Relaxed structures: P42/nmc ZrO2(100) on P63/m Ca5P3O12F(11-20)

6 cells of ZrO2(100) on 1 of Ca5P3O12F(11-20), with [010] along [0001]; the film is strained by +3.5% and −4.6% in the plane and +1.7% along its normal. The learned potential PET-MAD placed the film on the substrate, for up to three pairs of terminations. DFT then relaxed up to 6 Å on each side of the interface, with the rest of the substrate held and the rest of the film rigid, and the same atoms of each slab alone.

The interface (40 Ca, 8 F, 228 O, 24 P and 66 Zr atoms), relaxed in r2SCAN+rVV10:
366
Lattice="6.8595 0 0 0 16.1424 0 0 0 53.76" pbc="T T F"
O 1.608 7.064 7.366
F 5.157 16.054 7.917
Ca 0.194 10.875 8.049
Ca 0.272 5.38 8.117
O 1.571 12.488 8.297
O 2.693 2.258 8.497
O 0.263 3.023 8.524
O 1.627 9.355 8.482
P 1.679 7.835 8.674
Ca 4.992 1.927 8.851
O 5.145 11.889 8.927
Ca 5.108 14.261 9.12
P 1.65 3.094 9.239
O 5.214 5.466 9.293
O 1.976 4.596 9.353
O 0.422 7.361 9.518
O 2.879 7.522 9.588
P 1.681 13.288 9.582
O 2.904 14.223 9.591
O 0.433 14.187 9.765
Ca 1.7 0.15 10.049
Ca 5.044 7.872 10.185
O 6.422 10.185 10.178
P 5.138 11.068 10.246
O 3.991 10.072 10.385
O 6.323 0.701 10.494
O 3.85 0.718 10.628
O 1.571 2.513 10.683
O 4.938 3.361 10.729
P 5.157 4.889 10.709
O 1.762 12.383 10.851
Ca 1.783 9.987 11.067
Ca 1.785 6.074 11.182
P 5.128 0.262 11.346
O 6.467 5.174 11.487
O 4.038 5.598 11.508
O 5.167 12.024 11.456
O 5.116 14.877 11.533
O 1.719 15.146 12.072
Ca 3.377 2.641 12.335
Ca 6.834 2.762 12.319
F 1.757 8.082 12.337
Ca 0.017 13.444 12.303
Ca 3.42 13.42 12.347
F 5.291 8.092 12.381
O 5.183 1.012 12.683
O 1.743 4.167 13.109
O 0.485 10.831 13.103
O 2.962 10.846 13.118
O 1.715 1.277 13.217
Ca 5.145 10.078 13.424
P 1.715 15.9 13.421
Ca 5.145 6.124 13.528
O 5.145 3.774 13.678
P 1.715 11.287 13.911
O 1.715 12.829 13.944
O 5.145 13.509 13.999
O 0.478 15.449 14.211
O 2.952 15.449 14.211
P 1.715 5.098 14.331
O 0.478 6.008 14.326
O 2.952 6.008 14.326
Ca 1.715 8.131 14.617
Ca 5.145 16.082 14.711
O 3.907 2.063 15.002
O 6.382 2.063 15.002
P 5.145 2.974 14.997
O 3.907 8.765 15.117
O 6.382 8.765 15.117
O 1.715 10.704 15.329
O 5.145 11.384 15.384
P 5.145 12.926 15.418
O 1.715 4.298 15.65
Ca 1.715 1.947 15.801
P 5.145 8.314 15.908
Ca 1.715 14.135 15.905
O 5.145 6.794 16.112
O 5.145 3.91 16.211
O 3.907 13.386 16.203
O 6.382 13.386 16.203
O 1.715 7.086 16.728
F 1.715 0 16.994
F 5.145 0 16.994
Ca 3.434 5.381 16.994
Ca 6.855 5.381 16.994
Ca 0.005 10.762 16.994
Ca 3.425 10.762 16.994
O 5.145 9.056 17.26
O 0.478 2.757 17.785
O 2.952 2.757 17.785
O 1.715 12.232 17.777
O 1.715 9.348 17.877
Ca 5.145 2.007 18.084
P 1.715 7.828 18.08
Ca 5.145 14.195 18.188
O 5.145 11.845 18.338
P 1.715 3.216 18.571
O 1.715 4.758 18.604
O 5.145 5.438 18.659
O 0.478 7.378 18.871
O 2.952 7.378 18.871
P 1.715 13.169 18.991
O 0.478 14.079 18.986
O 2.952 14.079 18.986
Ca 1.715 0.06 19.277
Ca 5.145 8.011 19.371
O 3.907 10.134 19.662
O 6.382 10.134 19.662
P 5.145 11.045 19.657
O 3.907 0.693 19.777
O 6.382 0.693 19.777
O 1.715 2.633 19.989
O 5.145 3.313 20.044
P 5.145 4.855 20.078
O 1.715 12.369 20.31
Ca 1.715 10.018 20.46
P 5.145 0.243 20.568
Ca 1.715 6.064 20.565
O 5.141 14.86 20.788
O 3.895 5.294 20.864
O 6.377 5.28 20.879
O 5.186 11.979 20.89
O 1.922 15.153 21.28
F 4.934 8.108 21.524
Ca 6.842 2.76 21.599
F 1.673 8.079 21.637
Ca 3.4 2.672 21.716
Ca 3.467 13.403 21.735
Ca 0.016 13.505 21.654
O 5.175 0.998 21.927
O 3.011 10.905 22.341
O 1.707 4.232 22.38
O 1.59 1.242 22.526
O 0.562 10.539 22.556
P 1.716 15.851 22.635
Ca 5.137 10.141 22.654
Ca 4.952 6.152 22.869
O 0.41 15.247 23.167
P 1.798 11.146 23.267
O 4.8 3.816 23.356
O 0.308 6.059 23.396
O 1.649 12.675 23.385
O 2.888 15.418 23.538
P 1.511 5.149 23.612
O 5.17 13.595 23.555
O 2.687 6.17 23.786
Ca 1.113 8.209 23.822
O 5.542 8.347 23.944
Ca 5.354 16.083 24.107
O 3.764 1.718 24.186
P 4.753 2.847 24.56
O 1.996 10.386 24.58
O 5.144 11.386 24.739
O 6.136 2.219 24.754
O 1.466 4.282 24.874
P 5.241 12.901 24.934
Ca 1.603 1.919 25.043
Ca 1.726 14.271 25.158
O 5.084 6.287 25.266
P 5.377 7.766 25.359
F 0.583 0.018 25.516
O 6.524 13.353 25.691
O 3.967 13.348 25.764
O 4.135 3.446 25.856
O 6.78 8.084 25.984
O 4.143 8.443 26.035
Ca 3.072 5.515 26.053
Ca 3.482 10.746 26.247
O 2.015 1.709 27.476
O 2.035 12.293 27.596
O 2.02 14.863 27.636
O 2.136 6.954 27.722
O 5.534 1.613 27.768
O 2.119 4.243 27.82
O 2.144 9.568 27.83
O 5.366 12.262 27.831
O 5.425 14.884 27.837
O 5.568 4.191 27.949
Zr 3.831 2.811 27.998
O 5.478 6.975 27.98
O 5.426 9.593 27.978
Zr 0.205 13.45 27.971
Zr 3.725 13.548 28.039
Zr 0.333 2.816 28.141
Zr 0.362 8.143 28.066
Zr 3.812 8.165 28.224
Zr 2.028 0.066 29.284
Zr 5.468 0.124 29.367
O 3.694 1.276 29.464
Zr 2.088 5.503 29.491
Zr 5.523 5.523 29.515
Zr 2.014 10.896 29.468
Zr 5.443 10.914 29.519
O 0.396 1.305 29.579
O 0.331 12.1 29.578
O 3.674 12.107 29.638
O 0.346 14.782 29.625
O 3.785 4.009 29.725
O 0.421 6.7 29.653
O 0.367 9.432 29.725
O 3.692 14.82 29.679
O 0.418 4.033 29.779
O 3.751 6.686 29.761
O 3.721 9.46 29.822
O 2.024 15.756 31.483
O 5.477 15.758 31.484
O 5.481 2.272 31.596
O 2.078 4.975 31.566
O 5.5 4.971 31.567
O 5.495 7.659 31.628
O 2.013 10.385 31.555
O 5.495 10.365 31.569
O 2.035 13.071 31.642
O 5.473 13.069 31.58
Zr 0.334 14.129 31.641
O 2.064 2.282 31.662
Zr 0.346 3.303 31.718
Zr 3.768 3.328 31.69
O 2.048 7.67 31.683
Zr 0.347 8.716 31.687
Zr 3.771 8.679 31.722
Zr 3.747 14.108 31.658
Zr 2.052 0.652 33.417
Zr 5.481 0.652 33.417
O 0.336 1.726 33.417
O 3.766 1.726 33.417
O 0.336 4.395 33.415
O 3.766 4.395 33.415
Zr 2.052 6.033 33.417
Zr 5.481 6.033 33.417
O 0.336 7.107 33.417
O 3.766 7.107 33.417
O 0.336 9.776 33.415
O 3.766 9.776 33.415
Zr 2.052 11.414 33.417
Zr 5.481 11.414 33.417
O 0.336 12.488 33.417
O 3.766 12.488 33.417
O 0.336 15.157 33.415
O 3.766 15.157 33.415
O 2.051 2.335 35.244
O 5.481 2.335 35.244
Zr 0.335 3.409 35.244
Zr 3.765 3.409 35.244
O 2.05 5.047 35.245
O 5.48 5.047 35.245
O 2.051 7.716 35.244
O 5.481 7.716 35.244
Zr 0.335 8.789 35.244
Zr 3.765 8.789 35.244
O 2.05 10.428 35.245
O 5.48 10.428 35.245
O 2.051 13.097 35.244
O 5.481 13.097 35.244
Zr 0.335 14.17 35.244
Zr 3.765 14.17 35.244
O 2.05 15.809 35.245
O 5.48 15.809 35.245
Zr 2.052 0.652 37.072
Zr 5.481 0.652 37.072
O 0.336 1.726 37.072
O 3.766 1.726 37.072
O 0.336 4.395 37.071
O 3.766 4.395 37.071
Zr 2.052 6.033 37.072
Zr 5.481 6.033 37.072
O 0.336 7.107 37.072
O 3.766 7.107 37.072
O 0.336 9.776 37.071
O 3.766 9.776 37.071
Zr 2.052 11.414 37.072
Zr 5.481 11.414 37.072
O 0.336 12.488 37.072
O 3.766 12.488 37.072
O 0.336 15.157 37.071
O 3.766 15.157 37.071
O 2.051 2.335 38.9
O 5.481 2.335 38.9
Zr 0.335 3.409 38.9
Zr 3.765 3.409 38.9
O 2.05 5.047 38.901
O 5.48 5.047 38.901
O 2.051 7.716 38.9
O 5.481 7.716 38.9
Zr 0.335 8.789 38.9
Zr 3.765 8.789 38.9
O 2.05 10.428 38.901
O 5.48 10.428 38.901
O 2.051 13.097 38.9
O 5.481 13.097 38.9
Zr 0.335 14.17 38.9
Zr 3.765 14.17 38.9
O 2.05 15.809 38.901
O 5.48 15.809 38.901
Zr 2.052 0.652 40.728
Zr 5.481 0.652 40.728
O 0.336 1.726 40.728
O 3.766 1.726 40.728
O 0.336 4.395 40.727
O 3.766 4.395 40.727
Zr 2.052 6.033 40.728
Zr 5.481 6.033 40.728
O 0.336 7.107 40.728
O 3.766 7.107 40.728
O 0.336 9.776 40.727
O 3.766 9.776 40.727
Zr 2.052 11.414 40.728
Zr 5.481 11.414 40.728
O 0.336 12.488 40.728
O 3.766 12.488 40.728
O 0.336 15.157 40.727
O 3.766 15.157 40.727
Zr 0.336 3.32 42.429
Zr 3.765 3.32 42.429
Zr 0.336 8.701 42.429
Zr 3.765 8.701 42.429
Zr 0.336 14.082 42.429
Zr 3.765 14.082 42.429
O 2.051 2.281 42.485
O 5.481 2.281 42.485
O 2.051 7.662 42.485
O 5.481 7.662 42.485
O 2.051 13.043 42.485
O 5.481 13.043 42.485
O 2.051 4.969 42.615
O 5.481 4.969 42.615
O 2.051 10.35 42.615
O 5.481 10.35 42.615
O 2.051 15.731 42.615
O 5.481 15.731 42.615
O 0.337 3.956 44.416
O 3.766 3.956 44.416
O 0.337 9.337 44.416
O 3.766 9.337 44.416
O 0.337 14.718 44.416
O 3.766 14.718 44.416
O 0.337 1.21 44.511
O 3.767 1.21 44.511
O 0.337 6.591 44.511
O 3.767 6.591 44.511
O 0.337 11.972 44.511
O 3.767 11.972 44.511
Zr 2.053 0.009 44.779
Zr 5.483 0.009 44.779
Zr 2.053 5.389 44.779
Zr 5.483 5.389 44.779
Zr 2.053 10.77 44.779
Zr 5.483 10.77 44.779
Zr 0.336 2.645 45.997
Zr 3.766 2.645 45.997
Zr 0.336 8.026 45.997
Zr 3.766 8.026 45.997
Zr 0.336 13.406 45.997
Zr 3.766 13.406 45.997
O 2.051 3.984 46.319
O 5.481 3.984 46.319
O 2.051 9.365 46.319
O 5.481 9.365 46.319
O 2.051 14.746 46.319
O 5.481 14.746 46.319
O 2.052 1.462 46.402
O 5.482 1.462 46.402
O 2.052 6.843 46.402
O 5.482 6.843 46.402
O 2.052 12.223 46.402
O 5.482 12.223 46.402

The strained slab of P42/nmc ZrO2(100) alone (132 O and 66 Zr atoms), relaxed in r2SCAN+rVV10:
198
Lattice="6.8595 0 0 0 16.1424 0 0 0 32" pbc="T T F"
O 2.05 1.453 6.68
O 5.48 1.452 6.679
O 2.051 6.834 6.68
O 5.48 6.833 6.679
O 2.051 12.215 6.68
O 5.48 12.214 6.679
O 2.051 3.985 6.764
O 5.48 3.986 6.764
O 2.051 9.366 6.764
O 5.48 9.367 6.763
O 2.05 14.746 6.764
O 5.48 14.747 6.763
Zr 0.336 2.642 7.074
Zr 3.766 2.642 7.074
Zr 0.336 8.023 7.074
Zr 3.766 8.023 7.074
Zr 0.335 13.404 7.074
Zr 3.766 13.404 7.074
Zr 2.05 0.013 8.302
Zr 5.48 0.013 8.302
Zr 2.051 5.394 8.302
Zr 5.48 5.394 8.302
Zr 2.05 10.774 8.302
Zr 5.48 10.774 8.302
O 0.336 1.223 8.569
O 3.765 1.223 8.569
O 0.336 3.966 8.649
O 3.765 3.966 8.649
O 0.336 6.603 8.569
O 3.765 6.603 8.569
O 0.336 9.347 8.649
O 3.765 9.347 8.649
O 0.336 11.984 8.569
O 3.765 11.984 8.569
O 0.336 14.728 8.649
O 3.765 14.728 8.649
O 2.051 4.965 10.451
O 5.48 4.965 10.451
O 2.051 10.346 10.451
O 5.48 10.346 10.451
O 2.051 15.727 10.451
O 5.48 15.727 10.451
O 2.051 2.278 10.58
O 5.48 2.278 10.58
Zr 0.336 3.318 10.637
Zr 3.765 3.318 10.637
O 2.051 7.659 10.58
O 5.48 7.659 10.58
Zr 0.336 8.699 10.637
Zr 3.765 8.699 10.637
O 2.051 13.04 10.58
O 5.48 13.04 10.58
Zr 0.336 14.08 10.637
Zr 3.766 14.08 10.637
Zr 2.051 0.653 12.345
Zr 5.481 0.653 12.345
O 0.336 1.726 12.345
O 3.765 1.726 12.345
O 0.336 4.396 12.343
O 3.765 4.396 12.343
Zr 2.051 6.034 12.345
Zr 5.481 6.034 12.345
O 0.336 7.107 12.345
O 3.765 7.107 12.345
O 0.336 9.777 12.343
O 3.765 9.777 12.343
Zr 2.051 11.414 12.345
Zr 5.481 11.414 12.345
O 0.336 12.488 12.345
O 3.765 12.488 12.345
O 0.336 15.157 12.343
O 3.765 15.157 12.343
O 2.05 2.336 14.173
O 5.48 2.336 14.173
Zr 0.335 3.409 14.172
Zr 3.765 3.409 14.172
O 2.05 5.047 14.174
O 5.479 5.047 14.174
O 2.05 7.716 14.173
O 5.48 7.716 14.173
Zr 0.335 8.79 14.172
Zr 3.765 8.79 14.172
O 2.05 10.428 14.174
O 5.479 10.428 14.174
O 2.05 13.097 14.173
O 5.48 13.097 14.173
Zr 0.335 14.171 14.172
Zr 3.765 14.171 14.172
O 2.05 15.809 14.174
O 5.479 15.809 14.174
Zr 2.051 0.653 16.001
Zr 5.481 0.653 16.001
O 0.336 1.726 16.001
O 3.765 1.726 16.001
O 0.336 4.396 15.999
O 3.765 4.396 15.999
Zr 2.051 6.034 16.001
Zr 5.481 6.034 16.001
O 0.336 7.107 16.001
O 3.765 7.107 16.001
O 0.336 9.777 15.999
O 3.765 9.777 15.999
Zr 2.051 11.414 16.001
Zr 5.481 11.414 16.001
O 0.336 12.488 16.001
O 3.765 12.488 16.001
O 0.336 15.157 15.999
O 3.765 15.157 15.999
O 2.05 2.336 17.828
O 5.48 2.336 17.828
Zr 0.335 3.409 17.828
Zr 3.765 3.409 17.828
O 2.05 5.047 17.829
O 5.479 5.047 17.829
O 2.05 7.716 17.828
O 5.48 7.716 17.828
Zr 0.335 8.79 17.828
Zr 3.765 8.79 17.828
O 2.05 10.428 17.829
O 5.479 10.428 17.829
O 2.05 13.097 17.828
O 5.48 13.097 17.828
Zr 0.335 14.171 17.828
Zr 3.765 14.171 17.828
O 2.05 15.809 17.829
O 5.479 15.809 17.829
Zr 2.051 0.653 19.657
Zr 5.481 0.653 19.657
O 0.336 1.726 19.657
O 3.765 1.726 19.657
O 0.336 4.396 19.655
O 3.765 4.396 19.655
Zr 2.051 6.034 19.657
Zr 5.481 6.034 19.657
O 0.336 7.107 19.657
O 3.765 7.107 19.657
O 0.336 9.777 19.655
O 3.765 9.777 19.655
Zr 2.051 11.414 19.657
Zr 5.481 11.414 19.657
O 0.336 12.488 19.657
O 3.765 12.488 19.657
O 0.336 15.157 19.655
O 3.765 15.157 19.655
O 2.05 2.281 21.414
O 5.48 2.281 21.414
Zr 0.335 3.321 21.357
Zr 3.765 3.321 21.357
O 2.05 7.662 21.414
O 5.48 7.662 21.414
Zr 0.335 8.702 21.357
Zr 3.765 8.702 21.357
O 2.05 13.043 21.414
O 5.48 13.043 21.414
Zr 0.335 14.082 21.357
Zr 3.765 14.082 21.357
O 2.05 4.969 21.544
O 5.48 4.969 21.544
O 2.05 10.35 21.544
O 5.48 10.35 21.544
O 2.05 15.731 21.544
O 5.48 15.731 21.544
O 0.336 3.957 23.344
O 3.766 3.957 23.344
O 0.336 9.338 23.344
O 3.766 9.338 23.344
O 0.336 14.718 23.344
O 3.766 14.718 23.344
O 0.337 1.211 23.44
O 3.767 1.211 23.44
O 0.337 6.591 23.44
O 3.767 6.591 23.44
O 0.337 11.972 23.44
O 3.767 11.972 23.44
Zr 2.053 0.009 23.707
Zr 5.482 0.009 23.707
Zr 2.053 5.39 23.707
Zr 5.482 5.39 23.707
Zr 2.053 10.771 23.707
Zr 5.482 10.771 23.707
Zr 0.336 2.645 24.926
Zr 3.766 2.645 24.926
Zr 0.336 8.026 24.926
Zr 3.766 8.026 24.926
Zr 0.336 13.407 24.926
Zr 3.766 13.407 24.926
O 2.05 3.984 25.248
O 5.48 3.984 25.248
O 2.05 9.365 25.248
O 5.48 9.365 25.248
O 2.05 14.746 25.248
O 5.48 14.746 25.248
O 2.052 1.462 25.33
O 5.481 1.462 25.33
O 2.052 6.843 25.33
O 5.481 6.843 25.33
O 2.052 12.224 25.33
O 5.481 12.224 25.33
